Relaxed surfaces of Au (Fm-3m)

Miller indices refer to the conventional cell with roughly a = 4.1 Å. A slab's termination, or an adsorbate's site, needn't be the most stable one. Unless it was free, the lattice is the bulk crystal's, which may come from another functional.

A (111) slab with OH added as an adsorbate (Au12HO), relaxed in RPBE with the first 6 atoms held:
14
Lattice="0 5.1426 0 -4.4536 2.5713 0 0 0 21.4927" pbc="T T F"
Au 0 0 5.853
Au -1.485 2.571 5.853
Au -2.969 5.143 5.853
Au -2.969 1.714 8.296
Au 0 1.714 8.296
Au -1.485 4.285 8.296
Au -3.026 3.432 10.726
Au -4.396 6.003 10.726
Au -1.485 5.951 10.674
Au -1.485 2.591 12.941
Au -4.343 2.695 13.226
Au -3.08 5.267 13.226
O -1.485 5.043 14.861
H -1.485 5.867 15.383

A (111) slab with OH added as an adsorbate (Au12HO), relaxed in RPBE with the first 6 atoms held:
14
Lattice="0 5.1426 0 -4.4536 2.5713 0 0 0 21.4927" pbc="T T F"
Au 0 0 5.853
Au -1.485 2.571 5.853
Au -2.969 5.143 5.853
Au -2.969 1.714 8.296
Au 0 1.714 8.296
Au -1.485 4.285 8.296
Au -1.485 0.864 10.712
Au -2.975 3.426 10.712
Au -4.45 5.998 10.71
Au -1.486 2.401 13.112
Au -4.307 2.658 13.112
Au -3.117 5.228 13.109
O -1.48 4.283 14.564
H -1.47 4.277 15.538

A (111) slab with OH added as an adsorbate (Au12HO), relaxed in RPBE with the first 6 atoms held:
14
Lattice="0 5.1426 0 -4.4536 2.5713 0 0 0 21.4927" pbc="T T F"
Au 0 0 5.853
Au -1.485 2.571 5.853
Au -2.969 5.143 5.853
Au -2.969 1.714 8.296
Au 0 1.714 8.296
Au -1.485 4.285 8.296
Au -1.485 0.865 10.711
Au -2.968 3.436 10.711
Au 0 3.436 10.717
Au 0 0.128 13.122
Au -1.583 2.533 13.126
Au -2.871 5.105 13.126
O 0 3.437 14.69
H 0 3.422 15.664

A (111) slab with CO added as an adsorbate (Au28CO), relaxed in r2SCAN with the first 14 atoms held:
30
Lattice="-1.4581 7.5765 0 -7.2905 2.5255 0 0 0 21.3632" pbc="T T F"
Au 0 0 5.853
Au -4.374 2.525 5.853
Au -1.458 2.525 5.853
Au -5.832 5.051 5.853
Au -2.916 5.051 5.853
Au -7.29 7.576 5.853
Au -4.374 7.576 5.853
Au -2.916 1.684 8.252
Au -7.29 4.209 8.252
Au -4.374 4.209 8.252
Au -1.458 4.209 8.252
Au -5.832 6.735 8.252
Au -2.916 6.735 8.252
Au -7.29 9.26 8.252
Au -1.465 0.852 10.623
Au -2.92 3.35 10.623
Au -5.805 3.354 10.627
Au -7.31 5.874 10.628
Au -4.375 5.918 10.628
Au -1.456 5.89 10.591
Au -5.814 8.418 10.623
Au -5.826 5.045 13.016
Au -2.9 5.044 12.991
Au -7.289 7.585 12.992
Au -1.46 7.564 12.991
Au -4.455 2.562 13.114
Au -1.369 2.579 13.117
Au -4.363 7.471 13.117
C -2.902 1.675 14.429
O -2.905 1.677 15.594

A (111) slab with CO added as an adsorbate (Au28CO), relaxed in r2SCAN with the first 14 atoms held:
30
Lattice="-1.4581 7.5765 0 -7.2905 2.5255 0 0 0 21.3632" pbc="T T F"
Au 0 0 5.853
Au -4.374 2.525 5.853
Au -1.458 2.525 5.853
Au -5.832 5.051 5.853
Au -2.916 5.051 5.853
Au -7.29 7.576 5.853
Au -4.374 7.576 5.853
Au -2.916 1.684 8.252
Au -7.29 4.209 8.252
Au -4.374 4.209 8.252
Au -1.458 4.209 8.252
Au -5.832 6.735 8.252
Au -2.916 6.735 8.252
Au -7.29 9.26 8.252
Au -1.456 0.838 10.629
Au -2.911 3.338 10.622
Au -5.831 3.377 10.585
Au -7.321 5.871 10.643
Au -4.372 5.925 10.637
Au -1.463 5.879 10.59
Au -5.812 8.405 10.626
Au -4.42 2.555 12.977
Au -5.815 5.03 13.015
Au -2.895 5.017 13.006
Au -7.269 7.567 13.01
Au -8.698 10.038 12.958
Au -1.38 2.583 13.144
Au -4.387 7.465 13.134
C -2.256 1.288 14.594
O -2.312 1.319 15.746

A (111) slab with CO added as an adsorbate (Au28CO), relaxed in r2SCAN with the first 14 atoms held:
30
Lattice="-1.4581 7.5765 0 -7.2905 2.5255 0 0 0 21.3632" pbc="T T F"
Au 0 0 5.853
Au -4.374 2.525 5.853
Au -1.458 2.525 5.853
Au -5.832 5.051 5.853
Au -2.916 5.051 5.853
Au -7.29 7.576 5.853
Au -4.374 7.576 5.853
Au -2.916 1.684 8.252
Au -7.29 4.209 8.252
Au -4.374 4.209 8.252
Au -1.458 4.209 8.252
Au -5.832 6.735 8.252
Au -2.916 6.735 8.252
Au -7.29 9.26 8.252
Au -1.458 0.842 10.625
Au -5.852 3.364 10.614
Au -2.904 3.352 10.614
Au -7.308 5.879 10.619
Au -4.367 5.911 10.614
Au -1.462 5.915 10.619
Au -5.811 8.41 10.619
Au -4.382 2.54 13.002
Au -2.925 5.037 13.002
Au -5.816 5.05 13.002
Au -7.29 7.576 13.001
Au -1.459 2.607 13.097
Au -4.444 7.534 13.097
Au -8.677 10.062 13.097
C -1.458 0.842 14.451
O -1.458 0.842 15.613
